Relaxed structures from a DFT study of Al on Ga's site next to interstitial H in InGaZnO4 (P2/m); Ga and Zn ordered in rows

They can include metastable forms, forms that only their symmetry keeps from distorting, and reference structures, such as a clean host or a free molecule. Many lattices were held, and may come from another functional. Learned potentials proposed many of the starting structures, and made any amorphous part.

A supercell with the defect (1 Al, 11 Ga, 1 H, 12 In, 48 O and 12 Zn atoms, charge +1), relaxed in r2SCAN:
85
Lattice="1.6403 4.7527 -8.5799 1.5974 -6.6892 -8.6074 -9.9304 5.6838 -0.0275" pbc="T T T"
O -0.124 -0.143 -16.87
O -4.993 2.822 -16.866
O -1.776 0.886 -15.019
O -6.61 3.785 -14.925
Ga -4.995 2.799 -14.742
Zn -0.06 0.09 -14.631
H -0.021 -1.966 -13.725
O -3.371 -0.044 -12.767
O -5.037 2.792 -12.796
O -6.669 5.658 -12.77
O -1.67 2.815 -12.682
O 1.557 -2.844 -12.639
O -0.025 -0.067 -12.629
In -6.672 3.757 -11.656
In -3.368 3.763 -11.729
In -5.023 0.904 -11.639
In -1.708 0.919 -11.639
In 1.613 0.928 -11.615
In -0.058 -1.933 -11.419
O -0.114 -3.899 -10.596
O -1.762 -0.978 -10.586
O -3.376 1.892 -10.627
O -4.997 4.686 -10.628
O -1.695 4.733 -10.599
O -6.673 7.558 -10.623
O -5.022 -0.995 -10.519
O 1.638 -0.965 -10.466
O -6.687 1.861 -10.53
O -0.049 1.901 -10.497
Ga -1.678 4.737 -8.751
Zn -3.352 1.92 -8.655
Zn -4.96 4.705 -8.653
Zn -0.053 -3.859 -8.612
Ga -5.024 -0.994 -8.582
Zn -1.715 -0.97 -8.6
Ga -6.676 1.861 -8.58
Ga -0.049 1.886 -8.557
Zn -6.637 7.568 -8.642
Ga -3.34 7.566 -8.555
Ga -8.298 4.719 -8.546
O -3.415 -1.988 -8.368
O -5.043 0.904 -8.375
O 1.568 0.924 -8.354
O -6.674 3.745 -8.368
O 0.009 -1.903 -8.286
O -8.274 0.919 -8.282
O -0.125 3.797 -8.278
O -4.938 6.629 -8.252
O -1.671 0.981 -8.238
O -3.197 3.864 -8.103
O -5.045 -0.999 -6.443
O -0.047 1.847 -6.417
O -6.7 1.851 -6.442
O -8.326 4.697 -6.449
O 0.025 -3.787 -6.328
O -1.628 -0.934 -6.33
O -3.291 1.978 -6.273
O -4.885 4.728 -6.281
O -6.57 7.601 -6.326
Zn -3.348 -1.925 -6.081
Ga -0.006 -1.899 -6.119
Ga -8.288 0.916 -6.132
Zn -4.993 0.939 -6.081
Ga -1.683 0.962 -6.133
Al -3.377 3.768 -6.102
O -1.764 4.683 -6.074
Ga -4.963 6.62 -6.106
Zn 0.116 3.73 -6.04
Zn -6.625 3.775 -6.034
Zn -8.273 6.623 -6.033
O -0.01 -1.929 -4.182
O -1.665 0.945 -4.194
O -3.327 3.811 -4.2
O -4.986 0.944 -4.1
O -6.614 3.789 -4.054
O -8.269 6.645 -4.056
In -1.663 -0.975 -3.114
In -3.33 1.909 -3.135
In -6.64 1.867 -3.046
In -0.015 1.9 -3.027
In -8.286 4.727 -3.04
In -4.97 4.737 -3.044
O -0.059 -0.031 -2.023
O -4.947 2.816 -1.912
Zn -0.003 -0.003 -0.05

A supercell with the defect (1 Al, 11 Ga, 1 H, 12 In, 48 O and 12 Zn atoms, charge +1), relaxed in HSE06:
85
Lattice="1.6403 4.7527 -8.5799 1.5974 -6.6892 -8.6074 -9.9304 5.6838 -0.0275" pbc="T T T"
O -0.13 -0.145 -16.881
O -4.99 2.825 -16.871
O -1.777 0.885 -15.013
O -6.602 3.789 -14.917
Ga -4.992 2.803 -14.731
Zn -0.058 0.09 -14.625
H -0.032 -1.977 -13.724
O -3.372 -0.043 -12.76
O -5.036 2.794 -12.785
O -6.67 5.656 -12.763
O -1.671 2.817 -12.668
O 1.559 -2.843 -12.631
O -0.025 -0.065 -12.619
In -6.671 3.757 -11.653
In -3.368 3.763 -11.723
In -5.023 0.904 -11.638
In -1.708 0.919 -11.639
In 1.615 0.928 -11.615
In -0.054 -1.93 -11.423
O -0.112 -3.893 -10.612
O -1.758 -0.981 -10.601
O -3.376 1.889 -10.636
O -4.999 4.688 -10.637
O -1.693 4.734 -10.599
O -6.673 7.558 -10.635
O -5.02 -0.995 -10.526
O 1.637 -0.965 -10.473
O -6.686 1.86 -10.537
O -0.046 1.9 -10.505
Ga -1.681 4.736 -8.756
Zn -3.351 1.914 -8.658
Zn -4.967 4.711 -8.655
Zn -0.051 -3.858 -8.621
Ga -5.028 -0.999 -8.591
Zn -1.715 -0.97 -8.609
Ga -6.68 1.857 -8.589
Ga -0.049 1.882 -8.567
Ga -8.304 4.714 -8.554
Zn -6.638 7.57 -8.648
Ga -3.342 7.566 -8.565
O -3.421 -1.991 -8.375
O -5.054 0.896 -8.383
O 1.562 0.917 -8.361
O -6.686 3.737 -8.377
O 0.011 -1.902 -8.292
O -8.271 0.921 -8.287
O -0.13 3.792 -8.29
O -4.932 6.637 -8.257
O -1.662 0.982 -8.243
O -3.198 3.865 -8.109
O -5.05 -1.004 -6.437
O -6.705 1.847 -6.434
O -0.048 1.847 -6.411
O -8.333 4.693 -6.446
O 0.033 -3.782 -6.319
O -1.62 -0.929 -6.322
O -3.285 1.976 -6.274
O -4.886 4.738 -6.278
O -6.561 7.608 -6.315
Zn -3.348 -1.923 -6.073
Ga -0.004 -1.897 -6.108
Ga -8.286 0.917 -6.122
Zn -4.996 0.936 -6.071
Ga -1.675 0.964 -6.126
Al -3.38 3.767 -6.103
O -1.765 4.682 -6.071
Ga -4.958 6.628 -6.095
Zn 0.118 3.732 -6.035
Zn -6.629 3.772 -6.025
Zn -8.271 6.621 -6.026
O -0.013 -1.928 -4.174
O -1.668 0.945 -4.188
O -3.33 3.807 -4.199
O -4.984 0.943 -4.085
O -6.615 3.789 -4.042
O -8.268 6.645 -4.044
In -1.663 -0.975 -3.113
In -3.329 1.91 -3.134
In -6.639 1.867 -3.046
In -0.015 1.901 -3.03
In -8.286 4.728 -3.039
In -4.969 4.737 -3.046
O -0.058 -0.029 -2.037
O -4.945 2.819 -1.919
Zn -0.001 -0.001 -0.059

A supercell with the defect (1 Al, 11 Ga, 1 H, 12 In, 48 O and 12 Zn atoms, charge +1), relaxed in PBEsol:
85
Lattice="1.6403 4.7527 -8.5799 1.5974 -6.6892 -8.6074 -9.9304 5.6838 -0.0275" pbc="T T T"
O -0.121 -0.145 -16.867
O -4.996 2.823 -16.867
O -1.772 0.886 -15.021
O -6.611 3.784 -14.928
Ga -4.995 2.801 -14.741
Zn -0.061 0.081 -14.628
H -0.018 -1.983 -13.696
O -3.371 -0.042 -12.766
O -5.037 2.793 -12.794
O -6.669 5.659 -12.77
O -1.671 2.816 -12.684
O 1.553 -2.843 -12.643
O -0.027 -0.069 -12.628
In -6.673 3.758 -11.658
In -3.369 3.763 -11.726
In -5.023 0.905 -11.639
In -1.708 0.919 -11.639
In 1.613 0.928 -11.616
In -0.058 -1.932 -11.41
O -0.113 -3.9 -10.593
O -1.764 -0.976 -10.582
O -3.376 1.892 -10.625
O -4.999 4.687 -10.626
O -1.695 4.733 -10.602
O -6.674 7.559 -10.622
O -5.022 -0.995 -10.522
O 1.639 -0.964 -10.467
O -6.688 1.861 -10.533
O -0.048 1.902 -10.5
Ga -1.677 4.737 -8.755
Zn -3.35 1.919 -8.656
Zn -4.961 4.709 -8.653
Zn -0.053 -3.86 -8.61
Ga -5.024 -0.995 -8.585
Zn -1.715 -0.969 -8.599
Ga -6.675 1.861 -8.583
Ga -0.047 1.884 -8.56
Zn -6.636 7.571 -8.643
Ga -3.339 7.565 -8.557
Ga -8.299 4.718 -8.547
O -3.412 -1.987 -8.366
O -5.041 0.905 -8.374
O 1.573 0.924 -8.352
O -6.672 3.746 -8.365
O 0.007 -1.905 -8.286
O -8.275 0.918 -8.28
O -0.121 3.799 -8.277
O -4.94 6.631 -8.252
O -1.671 0.98 -8.239
O -3.198 3.864 -8.105
O -5.044 -0.999 -6.445
O -0.044 1.848 -6.42
O -6.698 1.852 -6.442
O -8.327 4.697 -6.45
O 0.021 -3.789 -6.331
O -1.631 -0.936 -6.334
O -3.293 1.969 -6.278
O -4.895 4.733 -6.286
O -6.572 7.602 -6.329
Zn -3.349 -1.926 -6.081
Ga -0.007 -1.9 -6.118
Ga -8.288 0.917 -6.131
Zn -4.995 0.937 -6.08
Ga -1.68 0.961 -6.132
Al -3.377 3.768 -6.108
O -1.753 4.685 -6.065
Ga -4.963 6.624 -6.104
Zn 0.115 3.732 -6.045
Zn -6.628 3.774 -6.033
Zn -8.273 6.622 -6.034
O -0.01 -1.928 -4.181
O -1.664 0.946 -4.193
O -3.325 3.812 -4.198
O -4.986 0.944 -4.101
O -6.615 3.789 -4.057
O -8.269 6.646 -4.06
In -1.663 -0.975 -3.114
In -3.33 1.91 -3.135
In -6.64 1.868 -3.046
In -0.015 1.902 -3.03
In -8.287 4.728 -3.042
In -4.97 4.737 -3.045
O -0.058 -0.029 -2.023
O -4.947 2.817 -1.914
Zn -0.001 0 -0.053

A supercell with the defect (1 Al, 11 Ga, 1 H, 12 In, 48 O and 12 Zn atoms, charge +1), relaxed in RPBE:
85
Lattice="1.6403 4.7527 -8.5799 1.5974 -6.6892 -8.6074 -9.9304 5.6838 -0.0275" pbc="T T T"
O -0.121 -0.145 -16.864
O -4.994 2.823 -16.873
O -1.776 0.885 -15.015
O -6.611 3.786 -14.925
Ga -4.994 2.8 -14.743
Zn -0.06 0.084 -14.627
H -0.022 -1.976 -13.705
O -3.373 -0.042 -12.766
O -5.041 2.789 -12.799
O -6.667 5.66 -12.769
O -1.669 2.813 -12.69
O 1.55 -2.843 -12.642
O -0.027 -0.073 -12.628
In -6.673 3.757 -11.661
In -3.369 3.762 -11.739
In -5.023 0.905 -11.636
In -1.709 0.919 -11.64
In 1.611 0.928 -11.615
In -0.062 -1.935 -11.406
O -0.119 -3.908 -10.59
O -1.77 -0.974 -10.579
O -3.376 1.897 -10.625
O -4.995 4.68 -10.627
O -1.7 4.731 -10.604
O -6.675 7.558 -10.617
O -5.023 -0.996 -10.521
O 1.643 -0.964 -10.467
O -6.689 1.861 -10.531
O -0.051 1.903 -10.499
Ga -1.675 4.738 -8.757
Zn -3.354 1.932 -8.658
Zn -4.951 4.698 -8.655
Zn -0.057 -3.861 -8.608
Ga -5.023 -0.994 -8.587
Zn -1.717 -0.966 -8.596
Ga -6.677 1.862 -8.584
Ga -0.05 1.885 -8.561
Zn -6.635 7.568 -8.639
Ga -3.339 7.562 -8.56
Ga -8.296 4.719 -8.549
O -3.412 -1.989 -8.371
O -5.037 0.908 -8.379
O 1.571 0.925 -8.357
O -6.668 3.748 -8.368
O 0.007 -1.904 -8.297
O -8.276 0.918 -8.288
O -0.122 3.8 -8.275
O -4.938 6.623 -8.26
O -1.678 0.985 -8.244
O -3.192 3.867 -8.092
O -5.043 -0.996 -6.438
O -0.045 1.845 -6.414
O -6.698 1.854 -6.44
O -8.324 4.696 -6.445
O 0.023 -3.788 -6.326
O -1.63 -0.934 -6.329
O -3.292 1.983 -6.264
O -4.884 4.727 -6.275
O -6.571 7.599 -6.331
Zn -3.346 -1.926 -6.087
Ga -0.005 -1.898 -6.116
Ga -8.286 0.918 -6.128
Zn -4.99 0.943 -6.088
Ga -1.684 0.964 -6.131
Al -3.372 3.772 -6.099
O -1.755 4.685 -6.065
Ga -4.963 6.619 -6.102
Zn 0.115 3.732 -6.041
Zn -6.621 3.776 -6.034
Zn -8.272 6.622 -6.034
O -0.008 -1.929 -4.181
O -1.663 0.945 -4.193
O -3.32 3.819 -4.201
O -4.99 0.946 -4.108
O -6.617 3.788 -4.058
O -8.27 6.646 -4.06
In -1.664 -0.976 -3.115
In -3.331 1.909 -3.142
In -6.641 1.866 -3.041
In -0.016 1.901 -3.027
In -8.288 4.727 -3.039
In -4.971 4.735 -3.047
O -0.062 -0.032 -2.02
O -4.945 2.814 -1.915
Zn -0.005 -0.004 -0.05
